Relaxed surfaces of AgCd2AlO4 (I-42m)

Miller indices refer to the conventional cell with roughly a = 5.2 Å, c = 9.0 Å. A slab's termination, or an adsorbate's site, needn't be the most stable one. Unless it was free, the lattice is the bulk crystal's, which may come from another functional.

A (101) slab with C added as an adsorbate (Ag4Al4CCd8O16), relaxed in RPBE with the first 19 atoms held:
33
Lattice="5.2063 0 0 0 10.5004 0 0 0 23.4426" pbc="T T F"
Ag 5.155 10.147 6.569
O 1.599 8.801 6.665
O 4.218 3.634 6.781
Cd 2.673 2.406 7.331
Cd 0.232 7.206 7.266
O 3.484 0.286 7.803
O 1.044 5.369 7.937
Al 2.562 9.258 8.118
Al 5.172 3.971 8.214
O 3.641 7.841 8.476
O 0.986 2.528 8.666
Cd 2.678 5.93 9.308
Cd 5.152 0.714 9.403
O 1.532 9.606 9.573
O 4.159 4.311 9.694
Ag 5.175 7.813 10.371
Ag 2.572 2.775 10.571
O 1.556 6.277 11.249
O 4.135 0.982 11.369
Cd 2.557 9.897 11.505
Cd 0.063 4.617 11.65
O 3.591 8.104 12.305
O 1.077 2.761 12.413
Al 2.58 6.637 12.712
Al 5.187 1.388 12.781
O 3.639 5.232 13.01
O 0.953 10.369 13.156
Cd 0.107 8.2 13.585
Cd 2.668 3.736 14.114
O 4.245 1.832 14.244
O 1.627 6.955 14.157
Ag 2.532 0.654 14.426
C 1.847 2.187 15.506

A (101) slab with C added as an adsorbate (Ag4Al4CCd8O16, net moment 2 μB), relaxed in RPBE with the first 19 atoms held:
33
Lattice="5.2063 0 0 0 10.5004 0 0 0 23.4426" pbc="T T F"
Ag 5.155 10.147 6.569
O 1.599 8.801 6.665
O 4.218 3.634 6.781
Cd 2.673 2.406 7.331
Cd 0.232 7.206 7.266
O 3.484 0.286 7.803
O 1.044 5.369 7.937
Al 2.562 9.258 8.118
Al 5.172 3.971 8.214
O 3.641 7.841 8.476
O 0.986 2.528 8.666
Cd 2.678 5.93 9.308
Cd 5.152 0.714 9.403
O 1.532 9.606 9.573
O 4.159 4.311 9.694
Ag 5.175 7.813 10.371
Ag 2.572 2.775 10.571
O 1.556 6.277 11.249
O 4.135 0.982 11.369
Cd 2.557 9.898 11.511
Cd 0.069 4.624 11.643
O 3.59 8.095 12.296
O 1.078 2.761 12.435
Al 2.579 6.631 12.715
Al 5.188 1.374 12.788
O 3.639 5.223 13.003
O 0.928 10.346 13.15
Cd 0.094 8.192 13.593
Cd 2.702 3.623 14.007
O 4.196 1.819 14.224
O 1.631 6.963 14.159
Ag 2.533 0.563 14.453
C 1.92 2.155 15.571

A (101) slab with C added as an adsorbate (Ag4Al4CCd8O16, net moment 0.2 μB), relaxed in RPBE with the first 19 atoms held:
33
Lattice="5.2063 0 0 0 10.5004 0 0 0 23.4426" pbc="T T F"
Ag 5.155 10.147 6.569
O 1.599 8.801 6.665
O 4.218 3.634 6.781
Cd 2.673 2.406 7.331
Cd 0.232 7.206 7.266
O 3.484 0.286 7.803
O 1.044 5.369 7.937
Al 2.562 9.258 8.118
Al 5.172 3.971 8.214
O 3.641 7.841 8.476
O 0.986 2.528 8.666
Cd 2.678 5.93 9.308
Cd 5.152 0.714 9.403
O 1.532 9.606 9.573
O 4.159 4.311 9.694
Ag 5.175 7.813 10.371
Ag 2.572 2.775 10.571
O 1.556 6.277 11.249
O 4.135 0.982 11.369
Cd 0.26 4.39 11.498
Cd 2.538 9.936 11.552
O 3.643 8.178 12.419
Al 2.672 6.766 12.514
O 0.934 2.678 12.667
Al 5.116 1.19 12.867
O 3.727 5.262 12.982
O 1.004 10.297 13.097
C 2.848 4.983 13.949
O 2.017 5.949 14.141
Cd 2.671 2.797 14.159
O 4.018 1.213 14.288
Cd 4.967 8.858 14.438
Ag 2.469 9.983 14.954

A (001) slab with Cd2O4 beyond the crystal's formula (Ag2Al2Cd6O12), relaxed in r2SCAN:
22
Lattice="5.1111 0 0 0 5.1111 0 0 0 25.5429" pbc="T T F"
O 4.583 0.529 7.56
O 0.529 4.583 7.56
Cd 2.556 0 8.378
Cd 0 2.556 8.378
O 1.554 1.554 9.538
O 3.557 3.557 9.538
Ag 0 0 10.584
Al 2.556 2.556 10.576
O 3.583 1.528 11.582
O 1.528 3.583 11.582
Cd 2.556 0 12.771
Cd 0 2.556 12.771
O 1.028 1.028 13.961
O 4.083 4.083 13.961
Al 0 0 14.967
Ag 2.556 2.556 14.959
O 4.11 1.001 16.005
O 1.001 4.11 16.005
Cd 2.556 0 17.165
Cd 0 2.556 17.165
O 2.027 2.027 17.983
O 3.084 3.084 17.983

A (001) slab with Ag2Cd2O4 beyond the crystal's formula (Ag6Al4Cd10O20, net moment 1.9 μB), relaxed in r2SCAN:
40
Lattice="5.1111 0 0 0 10.2221 0 0 0 27.5531" pbc="T T F"
Ag 0.016 10.193 7.668
O 1.403 1.402 8.07
O 3.741 8.781 8.131
Cd 2.573 0.004 9.282
Cd 0.381 2.512 9.52
Cd 4.766 7.716 9.62
O 4.09 1.093 10.543
O 1.049 9.186 10.577
O 1.022 4.066 10.71
O 4.041 6.152 10.763
Ag 2.674 2.706 11.363
Ag 2.415 7.534 11.412
Al 0.006 0.039 11.56
Al 5.09 5.086 11.672
O 1.039 1.078 12.538
O 4.044 9.201 12.472
O 4.073 4.052 12.7
O 1.035 6.116 12.661
Cd 2.579 0.038 13.708
Cd 5.073 7.711 13.702
Cd 0.024 2.517 13.846
Cd 2.518 5.067 13.851
O 3.591 6.661 14.892
O 1.517 8.726 14.854
O 3.595 1.478 15.015
O 1.489 3.576 15.081
Al 2.535 7.691 15.882
Al 2.562 2.517 15.993
Ag 4.971 5.243 16.141
Ag 0.119 10.072 16.19
O 1.486 6.626 16.791
O 3.578 8.712 16.843
O 1.535 1.462 17.01
O 3.605 3.592 16.976
Cd 2.21 5.062 17.933
Cd 2.937 0.044 18.033
Cd 0.017 2.552 18.271
O 1.185 3.996 19.422
O 3.959 1.153 19.483
Ag 2.572 2.584 19.885

A (001) slab with Cd2O2 beyond the crystal's formula (Ag6Al6Cd14O26), relaxed in r2SCAN:
52
Lattice="5.1111 0 0 0 10.2221 0 0 0 29.9273" pbc="T T F"
O 4.8 5.324 7.991
Cd 2.58 5.342 8.501
Cd 4.959 3.321 8.708
Cd 5.039 7.209 8.973
O 2.857 7.353 9.021
O 3.817 1.752 9.437
O 1.84 3.621 9.38
Ag 4.9 0.123 10.028
O 0.766 8.573 10.359
Al 2.697 2.579 10.503
Al 2.292 7.77 10.631
Ag 0.075 5.018 11.156
O 1.646 1.642 11.527
O 1.638 6.357 11.507
O 3.683 3.603 11.595
O 3.369 8.566 11.708
Cd 0.043 7.771 12.623
Cd 2.558 0.06 12.687
Cd 0.096 2.444 12.803
Cd 2.666 5.079 12.961
O 4.222 6.207 13.931
O 1.089 9.195 13.922
O 4.104 0.984 13.974
O 1.051 4.053 13.993
Ag 2.642 2.556 14.964
Al 0.061 5.152 14.976
Ag 2.587 7.667 14.964
Al 0.061 10.182 14.952
O 1.051 1.058 15.934
O 4.104 4.127 15.953
O 1.089 6.138 16.005
O 4.222 9.126 15.996
Cd 2.666 0.032 16.966
Cd 0.096 2.667 17.125
Cd 2.558 5.051 17.241
Cd 0.043 7.562 17.305
O 3.369 6.767 18.219
O 3.683 1.508 18.332
O 1.646 3.469 18.4
O 1.638 8.976 18.42
Ag 0.075 0.093 18.771
Al 2.292 7.563 19.297
Al 2.697 2.532 19.424
O 0.766 6.76 19.568
Ag 4.9 4.988 19.899
O 1.84 1.49 20.548
O 3.817 3.359 20.49
O 2.857 7.98 20.906
Cd 5.039 8.124 20.954
Cd 4.959 1.79 21.219
Cd 2.58 9.991 21.427
O 4.8 10.009 21.936

A (001) slab with O4 beyond the crystal's formula (Ag6Al6Cd12O28), relaxed in r2SCAN:
52
Lattice="5.1111 0 0 0 10.2221 0 0 0 29.9273" pbc="T T F"
O 0.574 0.285 7.884
O 4.716 9.505 7.956
Cd 2.692 10.131 8.764
Cd 0.232 2.063 9.142
Ag 5.071 7.678 9.146
O 3.268 1.847 9.287
O 1.76 8.458 9.501
O 3.524 6.469 9.647
O 1.307 3.747 9.786
Ag 4.915 5.109 10.163
Al 2.525 2.773 10.585
Al 2.562 7.49 10.723
O 1.586 1.611 11.524
O 3.701 3.701 11.509
O 3.567 8.592 11.633
O 1.464 6.543 11.687
Cd 2.557 0.002 12.636
Cd 0.037 2.542 12.753
Cd 2.553 5.086 12.884
Cd 0.001 7.675 12.851
O 4.076 1.03 13.883
O 1.074 9.239 13.938
O 1.017 4.028 14.011
O 4.094 6.114 14.025
Al 0.009 0.035 14.909
Ag 2.641 2.556 14.964
Al 0.009 5.077 15.019
Ag 2.53 7.667 14.964
O 1.017 1.084 15.917
O 4.094 9.219 15.902
O 4.076 4.082 16.044
O 1.074 6.094 15.989
Cd 2.553 0.025 17.043
Cd 0.001 7.658 17.077
Cd 0.037 2.569 17.174
Cd 2.557 5.109 17.292
O 1.464 8.791 18.24
O 3.567 6.741 18.294
O 3.701 1.41 18.418
O 1.586 3.5 18.403
Al 2.562 7.843 19.204
Al 2.525 2.338 19.342
Ag 4.915 0.002 19.764
O 1.307 1.364 20.141
O 3.524 8.864 20.28
O 1.76 6.875 20.426
O 3.268 3.264 20.641
Cd 0.232 3.049 20.785
Ag 5.071 7.656 20.782
Cd 2.692 5.202 21.163
O 0.574 4.826 22.043
O 4.716 5.828 21.971
